Relaxed structures: InAs/In0.8125Al0.1875As0.25P0.75 on InP(001)

Each layer is strained to the substrate's lattice, and an alloy is one quasirandom cell.

A superlattice of the two layers (Al4As30In44P18), relaxed in r2SCAN:
96
Lattice="8.3226 0 0 0 8.3226 0 0 0 36.365" pbc="T T T"
In 4.195 0.019 0.778
In 8.29 0.023 0.787
In 4.196 4.144 0.775
In 8.289 4.139 0.784
As 2.084 0.02 2.321
As 2.084 4.142 2.318
As 6.24 0.003 2.391
As 6.24 4.158 2.389
In 2.083 2.081 3.923
In 2.082 6.241 3.888
In 6.242 6.241 3.945
In 6.24 2.081 3.954
As 0.009 2.081 5.51
As 4.153 2.081 5.513
As 0.016 6.242 5.495
As 4.146 6.242 5.497
In 0.005 4.165 7.078
In 4.156 4.165 7.08
In 0.005 8.319 7.078
In 4.156 8.319 7.08
As 2.08 4.162 8.657
As 6.243 4.162 8.651
As 2.08 8.322 8.657
As 6.243 8.321 8.651
In 2.081 2.08 10.228
In 6.242 2.08 10.23
In 2.08 6.242 10.228
In 6.242 6.242 10.23
As 0.004 2.08 11.806
As 4.157 2.08 11.806
As 0.003 6.241 11.802
As 4.158 6.241 11.801
In 0.008 4.163 13.379
In 4.153 4.164 13.379
In 0.008 8.32 13.378
In 4.153 8.319 13.378
As 6.242 4.165 14.935
As 6.242 8.318 14.933
As 2.08 4.173 14.973
As 2.08 8.31 14.971
In 2.083 2.079 16.531
In 6.238 2.079 16.494
In 6.242 6.242 16.507
In 2.079 6.242 16.574
As 4.179 2.078 18.083
As 8.304 2.078 18.078
As 4.197 6.243 18.116
As 8.286 6.243 18.119
In 4.235 0.014 19.677
In 8.248 0.017 19.676
In 4.231 4.146 19.67
In 8.252 4.143 19.67
As 2.081 4.177 21.142
As 2.081 8.304 21.144
P 6.24 4.063 21.237
P 6.24 0.093 21.256
Al 6.241 2.088 22.596
In 6.237 6.23 22.634
In 2.083 2.079 22.665
In 2.086 6.24 22.724
P 4.284 2.089 23.979
P 8.2 2.089 23.973
P 8.296 6.23 24.134
P 4.188 6.23 24.157
In 8.259 0.049 25.503
In 4.226 0.059 25.522
In 8.296 4.107 25.54
In 4.187 4.096 25.56
As 2.072 0.101 27.018
P 2.07 4.057 27.016
P 6.251 4.064 27.049
P 6.252 0.1 27.051
Al 2.029 2.128 28.4
Al 6.289 2.085 28.359
In 6.244 6.242 28.398
In 2.08 6.2 28.453
As 4.177 2.092 29.666
P 8.301 2.093 29.675
P 4.194 6.236 29.886
P 8.291 6.237 29.886
In 4.226 0.032 31.29
In 8.26 0.064 31.254
In 4.237 4.134 31.308
In 8.249 4.103 31.271
As 2.072 0.017 32.749
P 6.253 0.121 32.842
As 2.072 4.147 32.752
P 6.254 4.043 32.863
Al 6.246 2.078 34.236
In 6.254 6.248 34.201
In 2.082 2.081 34.316
In 2.071 6.244 34.285
P 4.289 2.079 35.628
P 8.199 2.079 35.633
P 4.185 6.245 35.696
P 8.3 6.245 35.718
